Relaxed surfaces of MgIn2O4 (Fd-3m)

Miller indices refer to the conventional cell with roughly a = 8.9 Å. A slab's termination, or an adsorbate's site, needn't be the most stable one. Unless it was free, the lattice is the bulk crystal's, which may come from another functional.

A (100) slab (12 In, 6 Mg and 24 O atoms), relaxed in r2SCAN with the first 14 atoms held:
42
Lattice="6.3247 0 0 0 6.3247 0 0 0 26.6931" pbc="T T F"
Mg 1.581 3.162 11.642
O 4.744 1.504 12.706
O 4.744 4.821 12.706
In 0 0 12.76
In 3.162 0 12.76
O 1.581 1.504 12.815
O 1.581 4.821 12.815
Mg 4.744 3.162 13.878
O 0.077 0 14.942
O 3.085 0 14.942
In 1.581 1.581 14.996
In 1.581 4.744 14.996
O 0.077 3.162 15.051
O 3.085 3.162 15.051
O 1.581 1.676 8.143
O 1.581 4.648 8.143
O 4.744 1.843 8.233
O 4.744 4.481 8.233
In 0.103 3.162 8.281
In 3.059 3.162 8.281
Mg 4.744 0 8.381
Mg 1.581 0 9.22
O 3.365 0 10.223
O 6.122 0 10.223
O 3.214 3.162 10.472
O 6.273 3.162 10.472
In 4.744 1.666 10.605
In 4.744 4.658 10.605
Mg 4.744 0 16.19
O 1.581 1.649 17.148
O 1.581 4.675 17.148
O 4.744 1.676 17.197
O 4.744 4.649 17.197
In 0.006 3.162 17.301
In 3.157 3.162 17.301
Mg 1.581 0 18.486
In 4.744 1.521 19.426
O 3.389 3.162 19.417
O 6.098 3.162 19.417
In 4.744 4.804 19.426
O 3.307 0 19.471
O 6.18 0 19.471
